Relaxed point defects in NaK7Sn8O12 (R3)

Each is one defect in a periodic cell, named by the atoms that it adds and removes. Nearby atoms may have rearranged, and its site needn't be the most stable one. Unless it was free, the lattice is the bulk crystal's, which may come from another functional.

O in place of one Na atom (K14NaO25Sn16, charge -2, atomic moments summing to 0.7 μB), loosely relaxed in r2SCAN:
56
Lattice="-5.8658 10.1599 0 -11.7316 0 0 0 6.7732 9.5889" pbc="T T T"
Sn -5.853 0.047 0.001
Sn -8.774 5.122 0.001
Sn -17.583 10.199 0.069
O -10.122 0.881 1.033
O -1.505 1.001 1.046
K -5.828 3.467 1.036
O -5.904 8.386 1.009
O -4.481 0.96 1.234
O -8.677 3.468 1.231
O -4.249 5.895 1.191
K -11.619 3.373 1.276
K -14.752 8.414 1.251
K -8.733 8.583 1.371
Sn -8.852 1.744 2.375
Sn -5.825 6.858 2.37
Sn -8.769 11.825 2.387
Sn -11.713 6.842 2.523
O -13.208 7.819 3.546
O -11.869 5.064 3.568
K -8.85 5.139 3.628
K -2.924 5.201 3.614
O -7.367 7.415 3.635
O -10.16 2.607 3.674
O -4.386 7.482 3.653
O -10.248 7.646 3.68
K -11.627 10.133 3.699
O -8.874 10.289 3.712
Sn -11.649 3.42 4.8
Sn -5.858 3.435 4.806
Sn -3.007 8.432 4.777
Sn -8.753 8.547 4.805
O -7.301 4.429 5.861
K -11.707 6.847 5.93
K -5.854 6.813 5.923
O -11.914 11.882 5.916
O -10.152 14.313 5.913
K -8.899 11.788 6.026
K -14.67 11.977 5.994
O -2.85 6.877 6.16
O -10.369 9.269 6.219
O -16.207 14.449 6.164
Sn -3.029 5.113 7.217
Sn -5.864 10.186 7.193
Sn -14.588 15.184 7.207
Sn -11.743 10.318 7.258
Na -11.712 13.56 8
O -5.948 8.419 8.277
O -4.273 11.001 8.253
O -7.347 11.168 8.275
K -3.04 8.451 8.437
K -8.793 8.633 8.385
O -14.219 13.55 8.42
O -10.451 11.393 8.493
K -5.731 13.486 8.456
O -10.432 15.812 8.479
Sn -14.603 11.845 9.542

O in place of one Sn atom (K14Na2O25Sn15, charge -2), loosely relaxed in r2SCAN:
56
Lattice="-5.8658 10.1599 0 -11.7316 0 0 0 6.7732 9.5889" pbc="T T T"
Sn -2.905 5.014 0.062
Sn -8.714 5.133 0.114
Sn -11.783 10.086 0.067
Na -5.879 10.24 0.564
O -5.998 8.11 1.05
O -1.767 1.118 1.181
K -11.632 3.077 1.242
K -5.858 3.336 1.153
O -15.702 10.992 1.184
K -14.924 8.428 1.339
K -8.663 8.705 1.307
O -8.637 3.538 1.368
O -4.336 5.652 1.366
O -10.56 10.994 1.407
Sn -5.843 6.695 2.42
Sn -8.957 11.837 2.495
Sn -14.599 11.914 2.516
Sn -11.721 6.768 2.563
O -11.885 4.998 3.585
O -13.21 7.727 3.626
K -8.873 5.027 3.744
K -2.952 5.127 3.732
O -10.208 7.523 3.749
K -11.666 10.034 3.72
O -4.468 7.469 3.76
O -8.858 10.204 3.753
O -15.998 12.727 3.802
Sn -8.7 8.487 4.777
Sn -17.508 13.554 4.846
Sn -3.019 8.335 4.862
Sn -11.739 13.404 4.973
O -7.296 4.296 6.015
O -12.072 11.589 6.041
K -8.63 11.794 6.007
K -5.778 6.649 6.073
K -11.751 6.836 6.063
K -14.748 11.887 6.097
O -10.183 14.085 6.127
O -2.922 6.698 6.163
O -16.239 14.484 6.223
O -9.914 9.307 6.256
Sn -5.857 10.095 7.313
Sn -11.322 10.243 7.291
Sn -14.613 15.143 7.299
Sn -8.884 15.162 7.318
O -12.165 8.741 8.114
Na -11.684 13.588 8.245
O -5.982 8.319 8.351
O -4.275 10.9 8.366
O -7.344 11.105 8.37
K -3.001 8.346 8.518
K -5.716 13.423 8.499
K -8.747 8.496 8.603
O -10.452 11.456 8.604
O -14.384 13.53 8.55
O -10.416 15.731 8.567

O in place of one Sn atom (K14Na2O25Sn15, charge -4), loosely relaxed in r2SCAN:
56
Lattice="-5.8658 10.1599 0 -11.7316 0 0 0 6.7732 9.5889" pbc="T T T"
Sn -14.64 5.143 0.032
Sn -8.865 5.054 0.084
Sn -11.85 10.194 0.052
Na -5.792 10.029 0.643
O -1.703 1.066 1.035
K -5.834 3.415 1.121
K -15.086 8.49 1.282
K -8.793 8.685 1.304
O -15.739 11.087 1.333
O -10.491 11.058 1.318
K -11.596 3.075 1.389
O -4.329 5.738 1.379
O -6.274 8.028 1.36
O -8.526 3.608 1.486
Sn -2.984 1.698 2.397
Sn -11.777 6.783 2.547
Sn -5.861 6.581 2.597
Sn -14.567 11.977 2.606
O -11.902 5.029 3.613
O -10.169 7.551 3.581
O -13.215 7.783 3.647
K -2.914 5.178 3.723
K -11.66 10.102 3.729
O -4.458 7.488 3.829
O -8.926 10.295 3.767
O -16.044 12.732 3.82
K -8.888 5.052 3.851
Sn -8.845 8.548 4.813
Sn -11.586 13.441 4.795
Sn -3.019 8.423 4.878
Sn -17.54 13.551 4.886
O -7.15 4.257 5.746
O -10.024 14.275 5.94
K -11.768 6.744 6.098
K -5.915 6.678 6.082
O -11.743 11.824 6.135
K -8.879 11.773 6.112
K -14.601 12.135 6.133
O -16.205 14.423 6.15
O -10.305 9.143 6.164
O -2.852 6.872 6.272
Sn -11.709 10.16 7.295
Sn -5.899 10.228 7.309
Sn -8.936 15.268 7.334
Sn -8.991 5.256 7.404
Na -12.061 13.869 7.83
O -6.02 8.433 8.348
O -4.28 10.988 8.349
O -10.536 5.973 8.434
O -7.337 11.231 8.4
K -3.104 8.45 8.509
O -14.375 13.657 8.538
O -10.597 15.8 8.46
K -8.957 8.435 8.589
K -5.766 13.672 8.609
O -10.353 10.831 8.66

O in place of one Sn atom (K14Na2O25Sn15, charge -3, atomic moments summing to 0.7 μB), loosely relaxed in r2SCAN:
56
Lattice="-5.8658 10.1599 0 -11.7316 0 0 0 6.7732 9.5889" pbc="T T T"
Sn -8.857 5.089 0.07
Sn -2.913 5.09 0.061
Sn -11.843 10.18 0.055
Na -5.773 10.053 0.573
O -1.704 1.083 1.05
K -5.861 3.409 1.139
O -9.881 0.938 1.29
O -6.208 8.04 1.277
K -15.038 8.507 1.279
K -8.76 8.666 1.32
K -11.593 3.094 1.355
O -4.33 5.719 1.389
O -10.514 11.035 1.351
O -8.566 3.616 1.454
Sn -8.865 11.817 2.423
Sn -11.769 6.78 2.536
Sn -8.701 1.813 2.565
Sn -5.848 6.621 2.572
O -11.887 5.018 3.601
O -10.17 7.531 3.598
O -13.199 7.771 3.644
K -2.918 5.169 3.734
K -11.669 10.117 3.741
K -8.911 5.051 3.784
O -4.442 7.495 3.817
O -8.887 10.244 3.774
O -16.029 12.718 3.807
Sn -17.551 13.522 4.84
Sn -2.997 8.422 4.866
Sn -8.874 8.527 4.854
Sn -11.737 13.561 4.903
O -7.288 4.399 6.007
O -10.128 14.32 5.964
K -11.739 6.734 6.074
K -5.845 6.772 6.098
K -8.918 11.79 6.1
O -11.828 11.877 6.111
K -14.673 11.995 6.111
O -16.203 14.364 6.141
O -10.35 9.201 6.151
O -2.844 6.868 6.269
Sn -11.741 10.207 7.296
Sn -5.908 10.218 7.314
Sn -14.777 15.211 7.322
Sn -8.927 15.264 7.324
Na -11.952 13.778 8.009
O -10.329 6.01 8.355
O -6.018 8.434 8.372
O -4.291 10.989 8.361
O -7.348 11.228 8.383
K -3.112 8.441 8.519
O -10.541 15.815 8.491
K -8.955 8.453 8.555
O -10.383 10.955 8.613
O -14.346 13.611 8.558
K -5.762 13.634 8.579

K in place of one O atom (K15Na2O23Sn16, charge +1, atomic moments summing to 1 μB), loosely relaxed in r2SCAN:
56
Lattice="-5.8658 10.1599 0 -11.7316 0 0 0 6.7732 9.5889" pbc="T T T"
Sn -8.868 5.034 0.033
O -1.473 0.783 0.91
O -10.14 0.683 0.963
K -5.907 3.221 1.094
O -4.341 5.785 1.135
K -14.7 8.293 1.13
K -8.796 8.494 1.1
K -11.698 3.351 1.195
O -8.847 3.424 1.345
O -10.33 10.875 1.284
Sn -8.737 11.724 2.234
Sn -11.703 6.85 2.359
Sn -14.886 11.83 2.396
Sn -5.784 6.367 2.456
K -5.802 9.578 2.707
O -11.715 5.078 3.422
O -10.142 7.677 3.419
O -13.192 7.75 3.478
K -8.87 5.084 3.612
K -2.853 5.126 3.579
O -4.483 7.489 3.591
K -11.68 10.135 3.646
O -16.532 12.301 3.633
O -8.395 10.256 3.684
Na -6.514 11.053 4.643
Sn -5.856 3.363 4.745
Sn -2.984 8.345 4.722
Sn -8.815 8.497 4.741
Sn -11.722 3.574 4.772
O -4.274 4.131 5.807
O -7.281 4.394 5.812
K -11.705 6.851 5.764
O -10.259 4.26 5.993
K -5.759 6.677 6.026
O -10.226 9.278 6.019
O -11.884 11.838 5.955
K -14.667 11.917 5.963
O -2.803 6.789 6.068
K -9.043 11.825 6.132
Sn -8.88 15.191 7.139
Sn -11.717 10.181 7.177
Sn -14.575 15.136 7.151
Sn -5.899 10.094 7.342
Na -11.777 13.443 7.908
O -4.264 10.893 8.24
K -3.075 8.344 8.341
O -5.954 8.335 8.353
K -8.766 8.592 8.402
O -7.353 11.079 8.412
K -5.731 13.423 8.406
O -14.322 13.482 8.373
O -10.416 15.771 8.398
O -10.452 11.198 8.457
Sn -11.669 6.989 9.23
Sn -14.621 11.771 9.488
Sn -11.722 16.823 9.576

K in place of one O atom (K15Na2O23Sn16, charge +3), loosely relaxed in r2SCAN:
56
Lattice="-5.8658 10.1599 0 -11.7316 0 0 0 6.7732 9.5889" pbc="T T T"
Sn -5.928 10.207 0.162
K -6.072 3.534 1.047
O -10.084 0.765 1.061
K -14.522 8.282 1.11
O -4.492 1.022 1.237
O -1.513 1.142 1.228
K -11.637 3.443 1.223
O -4.434 6.003 1.191
K -8.92 8.607 1.244
O -8.889 3.58 1.296
O -6.075 8.693 1.556
Sn -3.057 2.171 2.007
Sn -8.856 1.844 2.353
Sn -11.712 6.722 2.532
Sn -5.826 6.845 2.463
Na -4.518 9.729 2.924
O -11.799 4.96 3.572
K -8.892 4.999 3.626
O -13.184 7.68 3.584
K -11.723 10.101 3.642
K -2.959 5.219 3.733
O -10.133 7.573 3.651
O -16.324 12.276 3.652
O -4.47 7.678 3.769
K -6.835 10.4 3.774
Sn -11.746 13.53 4.815
Sn -5.874 13.464 4.789
Sn -2.871 8.338 4.905
Sn -8.995 8.074 5.211
O -7.36 4.371 5.829
O -11.912 11.75 5.838
K -11.88 6.572 6.038
K -14.715 11.858 5.989
O -10.251 14.272 6.001
K -5.764 6.679 6.08
O -16.251 14.263 6.114
O -2.848 6.739 6.167
O -10.3 9.232 6.171
K -9.014 11.851 6.155
Sn -14.668 15.041 7.144
Sn -6.008 10.201 7.239
Sn -11.783 10.287 7.249
Sn -8.956 15.179 7.289
Na -11.76 13.556 8.026
O -6.05 8.428 8.281
K -3.125 8.398 8.309
O -4.413 11.005 8.253
O -7.452 11.174 8.347
K -8.849 8.68 8.543
O -10.524 11.38 8.45
O -14.256 13.466 8.455
K -5.88 13.516 8.453
O -10.455 15.872 8.519
Sn -5.918 6.855 9.583
Sn -3.094 11.817 9.561
Sn -8.909 11.971 9.581

K in place of one O atom (K15Na2O23Sn16, charge -1), loosely relaxed in r2SCAN:
56
Lattice="-5.8658 10.1599 0 -11.7316 0 0 0 6.7732 9.5889" pbc="T T T"
Sn -2.926 4.98 0.04
Sn -0.11 0.101 0.116
K -5.973 3.476 1.018
K -14.572 8.22 1.027
O -10.155 0.877 1.061
O -1.543 1.008 1.274
K -11.734 3.402 1.256
O -4.374 5.938 1.257
O -5.905 8.583 1.34
O -10.509 10.999 1.272
O -8.826 3.635 1.353
K -8.9 8.703 1.374
Sn -3.211 2.046 2.216
Sn -8.852 1.871 2.353
Sn -5.819 6.81 2.41
Sn -11.765 6.743 2.465
Na -4.516 9.66 2.794
O -11.875 4.975 3.544
O -10.22 7.557 3.498
O -13.252 7.708 3.549
K -8.937 5.069 3.723
K -2.961 5.175 3.659
K -11.556 10.072 3.699
O -16.238 12.406 3.701
O -4.525 7.681 3.783
K -6.71 10.521 3.784
Sn -11.776 13.533 4.835
Sn -5.853 13.544 4.836
Sn -2.902 8.355 4.909
Sn -8.908 8.187 5.023
K -11.742 6.714 5.939
O -11.942 11.795 5.932
O -10.192 14.286 5.908
O -7.303 4.364 5.97
K -5.835 6.706 6.064
K -9.037 11.731 6.077
K -14.709 11.985 6.112
O -16.232 14.41 6.084
O -2.841 6.777 6.194
O -10.424 9.164 6.176
Sn -8.81 5.109 7.187
Sn -11.804 10.219 7.253
Sn -5.93 10.21 7.261
Sn -8.947 15.173 7.266
Na -11.994 13.532 7.969
O -6.05 8.408 8.269
O -4.362 10.954 8.344
K -8.86 8.605 8.416
O -7.409 11.179 8.353
O -14.403 13.505 8.414
K -3.154 8.397 8.5
O -10.475 11.214 8.483
K -5.683 13.523 8.488
O -10.461 15.832 8.484
Sn -5.971 6.782 9.561
Sn -8.9 11.956 9.561

K in place of one O atom (K15Na2O23Sn16, charge +2, atomic moments summing to 0.5 μB), loosely relaxed in r2SCAN:
56
Lattice="-5.8658 10.1599 0 -11.7316 0 0 0 6.7732 9.5889" pbc="T T T"
Sn -5.94 0.009 0.011
Sn -8.909 5.171 0.01
Sn -5.975 10.231 0.14
K -14.356 8.064 0.859
O -10.233 0.878 1.149
K -5.977 3.426 1.074
K -8.883 8.51 1.188
K -11.734 3.428 1.303
O -8.871 3.595 1.331
O -4.307 5.912 1.261
O -5.85 8.503 1.261
O -10.445 11.034 1.325
O -7.424 11.065 1.376
Sn -8.928 1.895 2.418
Sn -5.811 6.762 2.389
Sn -11.818 6.814 2.524
Na -15.833 9.294 2.459
Sn -8.979 11.711 2.512
O -13.378 7.806 3.481
O -11.893 5.109 3.637
O -10.277 7.683 3.591
K -8.985 5.144 3.674
K -2.983 5.187 3.7
K -11.963 10.17 3.656
O -16.264 12.606 3.728
O -4.62 7.664 3.832
K -6.126 10.384 3.78
Sn -9.003 8.756 4.721
Sn -5.922 3.395 4.804
Sn -0.045 3.47 4.863
Sn -2.998 8.356 4.951
O -7.396 4.416 5.792
O -11.967 11.822 5.897
K -11.743 6.797 6.011
K -14.768 11.91 6.014
O -10.268 14.318 5.954
K -5.866 6.708 6.098
O -10.32 9.301 6.148
O -2.831 6.775 6.199
K -8.986 11.905 6.181
O -16.295 14.429 6.178
Sn -11.792 10.296 7.247
Sn -14.645 15.072 7.191
Sn -5.997 10.164 7.297
Sn -8.959 15.191 7.263
Na -11.766 13.49 7.951
O -4.41 10.953 8.316
O -14.257 13.358 8.335
O -6.055 8.399 8.351
O -7.447 11.151 8.378
K -3.135 8.371 8.512
K -8.891 8.631 8.489
O -10.534 11.358 8.475
K -5.825 13.492 8.496
O -10.462 15.841 8.514
Sn -2.993 11.728 9.55

K in place of one Sn atom (K15Na2O24Sn15, charge -1), loosely relaxed in r2SCAN:
56
Lattice="-5.8658 10.1599 0 -11.7316 0 0 0 6.7732 9.5889" pbc="T T T"
Sn -8.816 5.035 0.012
Sn -2.939 5.094 0.033
Sn -11.751 10.141 0.038
O -6.1 8.403 0.932
O -1.417 1.016 1.119
K -5.861 3.392 1.107
O -16.025 10.856 1.141
K -8.827 8.525 1.232
K -11.662 3.369 1.259
O -8.794 3.386 1.301
O -4.38 5.871 1.269
O -10.304 10.964 1.294
K -14.773 8.37 1.372
Sn -5.929 6.855 2.317
Sn -11.629 6.753 2.408
Sn -14.789 11.83 2.436
Sn -8.755 11.759 2.419
Na -5.929 10.082 3.152
O -13.019 7.785 3.373
O -11.79 4.975 3.53
O -10.035 7.545 3.532
O -4.847 7.938 3.579
K -11.547 10.04 3.623
K -8.895 5.02 3.666
O -8.436 10.15 3.68
O -16.312 12.359 3.724
K -2.941 5.575 3.799
Sn -8.747 8.455 4.83
Sn -11.727 13.56 4.826
Sn -5.869 13.558 4.825
K -14.692 8.854 4.963
K -11.833 6.81 5.795
O -7.297 4.403 5.918
O -11.948 11.785 5.862
O -10.168 14.246 5.928
K -5.641 6.752 6.002
K -8.858 11.794 6.038
O -10.21 9.272 6.077
K -14.681 12.075 6.088
O -16.172 14.386 6.099
O -2.832 6.728 6.387
Sn -11.681 10.221 7.164
Sn -14.624 15.181 7.221
Sn -5.849 10.133 7.262
Sn -8.909 15.149 7.321
Na -11.735 13.556 8.048
O -5.916 8.367 8.321
O -7.35 11.038 8.34
O -4.261 10.961 8.295
O -10.449 11.247 8.446
K -5.781 13.455 8.431
K -3.05 8.357 8.515
K -8.786 8.557 8.46
O -14.321 13.549 8.466
O -10.531 15.683 8.552
Sn -11.729 6.802 9.58

Na in place of one O atom (K14Na3O23Sn16, charge +1), loosely relaxed in r2SCAN:
56
Lattice="-5.8658 10.1599 0 -11.7316 0 0 0 6.7732 9.5889" pbc="T T T"
Sn -8.883 5.045 0.072
Sn -14.633 5.131 0.075
Sn -11.696 10.063 0.06
O -1.43 0.834 0.843
O -10.155 0.688 0.895
K -11.699 3.285 1.098
K -14.598 8.423 1.143
K -8.861 8.466 1.146
K -5.862 3.395 1.236
O -4.318 5.978 1.347
O -8.9 3.422 1.365
O -10.285 10.845 1.358
Sn -5.804 7.184 2.142
Sn -8.649 11.626 2.3
Sn -14.853 11.777 2.339
Sn -11.736 6.729 2.4
Na -5.839 10.322 2.467
O -11.767 4.945 3.461
O -10.19 7.626 3.463
O -13.271 7.666 3.461
O -4.687 8.339 3.515
K -8.857 5.048 3.627
K -2.947 5.13 3.611
K -11.69 10.075 3.637
O -8.105 10.053 3.592
O -16.531 12.089 3.585
Sn -8.788 8.417 4.739
Sn -14.689 8.482 4.712
Na -5.914 10.059 4.675
Sn -5.882 13.484 4.727
Sn -11.719 13.516 4.801
K -11.756 6.752 5.764
O -7.263 4.389 5.878
O -3.073 6.817 5.933
O -11.906 11.809 5.904
O -16.12 14.217 5.944
O -10.141 14.21 5.903
K -5.827 6.708 6.037
O -10.179 9.331 5.96
K -8.86 11.786 6.078
K -14.653 11.873 6.069
Sn -3.042 5.113 7.126
Sn -11.654 10.201 7.14
Sn -14.659 15.092 7.122
Sn -5.861 10.121 7.512
Na -11.731 13.536 7.921
K -5.745 13.372 8.304
K -3.013 8.379 8.367
K -8.816 8.567 8.386
O -10.401 11.226 8.412
O -14.342 13.5 8.402
O -10.438 15.778 8.412
O -5.975 8.347 8.474
O -4.278 10.923 8.494
O -7.343 11.104 8.495
Sn -5.82 16.672 9.39

Na in place of one O atom (K14Na3O23Sn16, charge +3), loosely relaxed in r2SCAN:
56
Lattice="-5.8658 10.1599 0 -11.7316 0 0 0 6.7732 9.5889" pbc="T T T"
Sn -8.809 5.035 0.08
Sn -11.717 10.066 0.054
O -1.486 0.666 0.791
O -16.178 10.808 0.93
K -14.656 8.374 1.143
K -8.922 8.433 1.119
K -5.876 3.214 1.154
O -4.374 5.928 1.249
O -8.883 3.36 1.299
K -11.689 3.459 1.266
O -10.296 10.845 1.364
Na -5.98 9.662 2.267
Sn -8.637 11.592 2.288
Sn -14.904 11.763 2.345
Sn -11.736 6.793 2.414
Sn -5.766 6.471 2.563
O -11.762 5.023 3.507
O -13.292 7.689 3.47
O -10.193 7.669 3.475
O -4.738 7.969 3.465
O -8.043 9.996 3.51
K -2.797 5.068 3.643
K -11.726 10.087 3.648
O -16.457 12.279 3.621
K -8.927 4.995 3.657
Na -5.964 10.539 4.533
Sn -8.75 8.42 4.725
Sn -3.027 8.443 4.693
Sn -11.725 3.433 4.803
Sn -11.708 13.567 4.86
K -11.736 6.805 5.704
O -7.277 4.407 5.889
O -11.922 11.786 5.889
O -10.087 14.25 5.865
O -3.019 6.845 5.99
O -10.087 9.37 5.997
K -14.656 11.918 6.025
O -16.136 14.344 6.033
K -5.83 6.752 6.139
K -8.812 11.847 6.083
Sn -3.033 5.126 7.16
Sn -11.527 10.242 7.17
Sn -14.617 15.122 7.19
Sn -5.869 10.122 7.409
Na -11.727 13.532 8.094
O -5.928 8.363 8.442
K -3.151 8.39 8.351
K -8.659 8.562 8.397
O -4.282 10.957 8.362
O -7.34 11.096 8.431
K -5.742 13.416 8.363
O -14.318 13.496 8.444
O -10.46 15.758 8.425
O -10.414 11.364 8.455
Sn -11.712 7.23 9.075
Sn -14.637 11.83 9.587

Na in place of one O atom (K14Na3O23Sn16, charge -1), relaxed in r2SCAN:
56
Lattice="-5.8658 10.1599 0 -11.7316 0 0 0 6.7732 9.5889" pbc="T T T"
Sn -8.915 5.03 0.047
Sn -14.623 5.072 0.031
Sn -11.706 10.106 0.032
O -1.482 0.773 0.85
K -8.83 8.457 1.073
O -16.105 10.785 1.132
K -11.679 3.257 1.182
K -5.865 3.35 1.18
K -14.794 8.369 1.178
O -8.841 3.388 1.329
O -4.297 5.882 1.291
O -10.301 10.889 1.342
Na -6.089 9.45 2.13
Sn -8.624 11.638 2.29
Sn -11.759 6.776 2.403
Sn -14.837 11.769 2.395
Sn -5.825 6.543 2.624
O -10.187 7.654 3.422
O -11.769 5.013 3.507
O -13.283 7.714 3.472
K -2.907 5.109 3.62
O -4.712 8.162 3.577
O -8.088 10.052 3.569
K -8.879 5.008 3.653
K -11.686 10.143 3.669
O -16.355 12.323 3.723
Na -5.772 10.375 4.392
Sn -5.861 3.419 4.71
Sn -8.77 8.425 4.711
Sn -3.006 8.487 4.728
Sn -11.725 3.424 4.822
K -11.739 6.828 5.765
O -7.291 4.367 5.907
O -10.161 9.338 5.923
O -11.812 11.862 5.929
O -10.14 14.266 5.857
O -2.972 6.845 5.994
K -8.951 11.795 6.05
K -5.804 6.696 6.066
K -14.581 11.957 6.056
O -16.159 14.373 6.052
Sn -3.035 5.096 7.123
Sn -11.715 10.143 7.137
Sn -14.624 15.141 7.207
Sn -5.88 10.175 7.397
Na -11.775 13.42 7.796
O -5.948 8.399 8.413
K -3.03 8.407 8.355
K -8.772 8.633 8.407
O -4.284 10.954 8.38
O -10.443 11.144 8.446
O -7.368 11.126 8.43
O -14.297 13.504 8.441
O -10.422 15.824 8.41
K -5.76 13.482 8.567
Sn -11.597 7.024 9.124

Na in place of one O atom (K14Na3O23Sn16, charge +2, atomic moments summing to 0.5 μB), loosely relaxed in r2SCAN:
56
Lattice="-5.8658 10.1599 0 -11.7316 0 0 0 6.7732 9.5889" pbc="T T T"
Sn -8.885 5.038 0.074
Sn -14.641 5.14 0.073
Sn -11.698 10.06 0.061
O -1.444 0.812 0.812
O -10.196 0.692 0.87
K -11.715 3.338 1.122
K -14.577 8.442 1.138
K -8.873 8.466 1.125
K -5.875 3.341 1.227
O -8.9 3.411 1.366
O -4.33 6.005 1.363
O -10.289 10.842 1.363
Sn -5.79 7.111 2.231
Sn -8.662 11.637 2.294
Sn -14.865 11.776 2.339
Sn -11.728 6.736 2.389
Na -5.879 10.3 2.451
O -11.762 4.944 3.443
O -10.173 7.614 3.456
O -13.265 7.658 3.465
O -4.689 8.308 3.497
K -8.881 5.031 3.634
K -2.91 5.094 3.626
K -11.688 10.063 3.638
O -8.084 10.063 3.559
O -16.541 12.077 3.572
Sn -8.751 8.42 4.704
Sn -14.671 8.472 4.722
Na -5.831 10.111 4.673
Sn -5.885 13.488 4.717
Sn -11.728 13.496 4.831
K -11.727 6.734 5.718
O -7.277 4.366 5.893
O -3.076 6.805 5.922
O -11.931 11.777 5.93
O -16.138 14.233 5.941
O -10.15 14.192 5.926
O -10.121 9.325 5.952
K -5.835 6.7 6.095
K -8.834 11.786 6.075
K -14.66 11.878 6.085
Sn -3.043 5.108 7.126
Sn -11.602 10.162 7.134
Sn -14.674 15.105 7.116
Sn -5.865 10.131 7.519
Na -11.706 13.496 7.955
K -5.762 13.388 8.299
K -3.079 8.388 8.359
K -8.754 8.576 8.382
O -10.412 11.229 8.423
O -14.418 13.54 8.437
O -10.424 15.794 8.418
O -5.967 8.356 8.483
O -4.293 10.943 8.51
O -7.353 11.107 8.492
Sn -11.694 6.698 9.295

Na in place of one Sn atom (K14Na3O24Sn15, charge -1), relaxed in r2SCAN:
56
Lattice="-5.8658 10.1599 0 -11.7316 0 0 0 6.7732 9.5889" pbc="T T T"
Sn -8.814 5.046 0.017
Sn -2.933 5.105 0.037
Sn -11.751 10.154 0.041
O -6.091 8.417 0.958
O -1.425 1.031 1.108
K -5.861 3.406 1.108
O -16.027 10.876 1.139
K -8.828 8.533 1.235
K -11.655 3.376 1.262
O -8.782 3.401 1.304
O -4.356 5.892 1.298
O -10.307 10.968 1.3
K -14.756 8.396 1.374
Sn -11.66 6.777 2.432
Sn -5.889 6.889 2.357
Sn -14.786 11.841 2.439
Sn -8.757 11.759 2.417
Na -5.89 10.093 3.203
O -13.054 7.783 3.429
O -11.798 4.989 3.539
O -10.058 7.565 3.538
O -4.805 7.996 3.601
K -11.606 10.055 3.644
K -8.898 5.034 3.668
K -2.912 5.379 3.737
O -8.426 10.157 3.682
O -16.309 12.394 3.712
Na -2.985 8.248 4.74
Sn -5.865 3.412 4.829
Sn -8.757 8.469 4.832
Sn -5.864 13.562 4.832
K -11.837 6.83 5.821
O -7.295 4.419 5.916
O -11.931 11.811 5.883
O -10.157 14.264 5.917
K -5.665 6.782 6.006
K -8.861 11.805 6.043
O -10.212 9.29 6.082
K -14.684 12.01 6.068
O -16.168 14.374 6.104
O -2.864 6.77 6.336
Sn -11.682 10.239 7.173
Sn -14.625 15.174 7.222
Sn -5.847 10.15 7.269
Sn -8.91 15.197 7.296
Na -11.727 13.575 8.052
O -5.919 8.386 8.333
O -4.282 10.99 8.323
O -7.354 11.06 8.34
K -5.783 13.472 8.444
K -3.044 8.392 8.477
K -8.786 8.569 8.463
O -10.447 11.262 8.458
O -14.308 13.55 8.466
O -10.525 15.71 8.536
Sn -11.732 6.81 9.586

Sn in place of one O atom (K14Na2O23Sn17, charge +2), loosely relaxed in r2SCAN:
56
Lattice="-5.8658 10.1599 0 -11.7316 0 0 0 6.7732 9.5889" pbc="T T T"
Sn -8.896 5.113 0.011
Sn -5.969 10.25 0.264
K -6.012 3.541 0.987
O -6.009 8.432 1.13
K -11.647 3.39 1.188
O -8.827 3.464 1.248
O -4.387 5.871 1.24
K -14.655 8.323 1.178
K -8.885 8.522 1.224
O -15.96 10.824 1.156
O -10.306 10.935 1.23
O -7.23 11.1 1.814
Sn -3.216 2.155 2.073
Sn -8.713 1.718 2.297
Sn -5.786 6.841 2.413
Sn -11.699 6.706 2.499
Na -4.949 9.987 3.22
O -11.836 4.885 3.507
K -8.885 4.95 3.572
O -10.114 7.526 3.586
O -13.124 7.657 3.605
O -4.415 7.792 3.615
K -2.953 5.247 3.652
K -11.588 10.082 3.657
O -16.007 12.374 3.692
Sn -7.61 10.743 3.89
Sn -17.518 13.349 4.639
Sn -5.935 3.384 4.789
Sn -14.594 8.415 4.81
Sn -8.873 8.092 5.086
O -7.407 4.398 5.819
O -4.409 4.232 5.854
O -11.906 11.834 5.934
K -11.864 6.588 5.953
K -5.787 6.735 6.003
O -2.898 6.844 6.131
O -10.158 9.337 6.062
K -14.666 11.873 6.051
O -16.389 14.208 6.104
K -9.107 12.01 6.333
Sn -14.769 15.106 7.085
Sn -3.116 5.086 7.193
Sn -11.712 10.221 7.18
Sn -5.964 10.188 7.249
Na -11.903 13.559 7.999
O -6.028 8.405 8.294
K -3.152 8.445 8.314
O -4.366 10.985 8.281
O -7.429 11.172 8.325
O -14.371 13.593 8.409
K -8.851 8.611 8.487
O -10.528 11.271 8.502
K -5.843 13.499 8.484
O -10.489 15.811 8.453
Sn -2.98 11.863 9.532
Sn -5.918 6.789 9.565

Sn in place of one O atom (K14Na2O23Sn17, charge +4), loosely relaxed in r2SCAN:
56
Lattice="-5.8658 10.1599 0 -11.7316 0 0 0 6.7732 9.5889" pbc="T T T"
Sn -8.929 5.072 0.137
O -1.492 0.925 0.991
O -6.009 8.379 1.007
K -14.652 8.295 1.144
O -16.046 10.86 1.072
K -11.694 3.341 1.235
K -5.993 3.374 1.213
O -4.392 5.791 1.219
K -8.808 8.514 1.169
O -10.338 11.026 1.326
O -8.936 3.445 1.438
Sn -2.886 1.778 2.134
Sn -5.861 6.732 2.289
Sn -14.843 11.821 2.419
Sn -11.742 6.824 2.491
Na -5.23 9.615 2.668
O -11.897 5.011 3.538
O -13.224 7.757 3.533
K -3.018 5.232 3.634
O -10.173 7.627 3.634
O -4.568 7.701 3.583
K -8.852 5.069 3.658
K -11.763 10.166 3.683
O -16.551 12.184 3.805
Sn -3.023 8.421 4.743
Sn -6.487 11.022 4.656
Sn -11.764 13.549 4.845
Sn -11.723 3.592 4.889
Sn -8.9 8.335 4.999
O -7.348 4.416 5.869
K -11.863 6.877 5.932
O -10.22 14.332 5.925
K -5.773 6.709 5.993
O -11.903 11.834 5.981
K -14.653 11.941 6.035
O -2.933 6.852 6.06
O -10.191 9.356 6.119
O -16.207 14.453 6.097
K -9.114 11.937 6.328
Sn -3.045 5.116 7.163
Sn -14.593 15.141 7.23
Sn -11.744 10.257 7.26
Sn -5.944 10.21 7.465
Na -11.745 13.543 8.032
O -4.27 10.951 8.234
O -5.985 8.379 8.254
K -3.051 8.402 8.308
O -14.31 13.498 8.448
K -8.846 8.597 8.54
O -7.417 11.126 8.476
O -10.512 11.28 8.547
K -5.792 13.486 8.452
O -10.39 15.83 8.487
Sn -11.738 6.738 9.49
Sn -5.844 6.767 9.574
Sn -2.961 11.809 9.571
